MgPd5Se (P4/mmm)

This crystal was derived from MgPd5Te (P4/mmm; itself a constructed crystal) by replacing Te by Se.

Method
Our DFT code relaxed the cell in r2SCAN, with our DFT code's soft PAW datasets, plane waves to 500 eV, Gaussian smearing of 0.1 eV. A copy was also relaxed with PBEsol (our DFT code) and the machine-learned potential PET-OMat-S.

Computing times, on virtual CPUs of a shared AMD EPYC server
Method | k-points | One run
r2SCAN (our DFT code) | 9×9×5 | 50 s on 1 CPU
PBEsol (our DFT code) | 9×9×5 | 32 s on 1 CPU
MS-B86bl (VASP) | 9×9×5 | not given
LAK (VASP) | 9×9×5 | not given
HSE06 (our DFT code) | 7×7×4 | 46 s on 4 CPUs
M06-SX (VASP) | 10×10×6 | not given
PET-OMat-S | n/a | under 1 s on 1 CPU
One run is the wall time to compute the 7-atom cell from scratch, at fixed geometry with those k-points, plus any analysis of its bands, orbitals and charges, which differs between methods. M06-SX (VASP) takes its exact exchange from every second k-point along each axis.

The resistivity is only the part that phonons cause in a perfect, ordered crystal, by the Boltzmann equation with harmonic phonons and no thermal expansion. In tests, half of 74 compounds measured 1.1 to 2 times r2SCAN's value, or 1.2 to 2.1 times PBEsol's, in part from their defects. A quarter measured more, carbides often several times as much, and a few about a third less than was computed. The mean over directions is the inverse of the mean conductivity, and is near a polycrystal's value. The density of states is a broadened average over interpolated bands, and can be 20% or more from the value at the Fermi level itself.

Structure
The crystal is tetragonal (P4/mmm). Its primitive cell in fractional coordinates:
a, b, c = 3.988, 3.988, 7.032 Å; α, β, γ = 90°, 90°, 90°
Mg 0 0 0
Pd 0.5 0.5 0
Pd 0 0.5 0.2769
Pd 0 0.5 0.7231
Pd 0.5 0 0.2769
Pd 0.5 0 0.7231
Se 0.5 0.5 0.5

Properties
Property | r2SCAN | PBEsol | PET-OMat-S
Formation energy (eV/atom) | −0.441 | −0.430 | −0.413
Volume per atom (Å³) | 15.98 | 15.59 | 16.40
Resistivity from phonons at 300 K (mean over directions), in μΩ cm | 27.3 | 23.9 | n/a
Bulk modulus (GPa) | n/a | 152 | 123
Density of states at E_F (states/eV per atom) | 0.31 | 0.28 | n/a

It has no band gap in r2SCAN. It has none in HSE06 or M06-SX either. Local-orbital optB88-vdW in the program CP2K has no result, as it failed a test of convergence.

Stability
At 0 K, r2SCAN finds no imaginary vibration in a supercell of 126 atoms.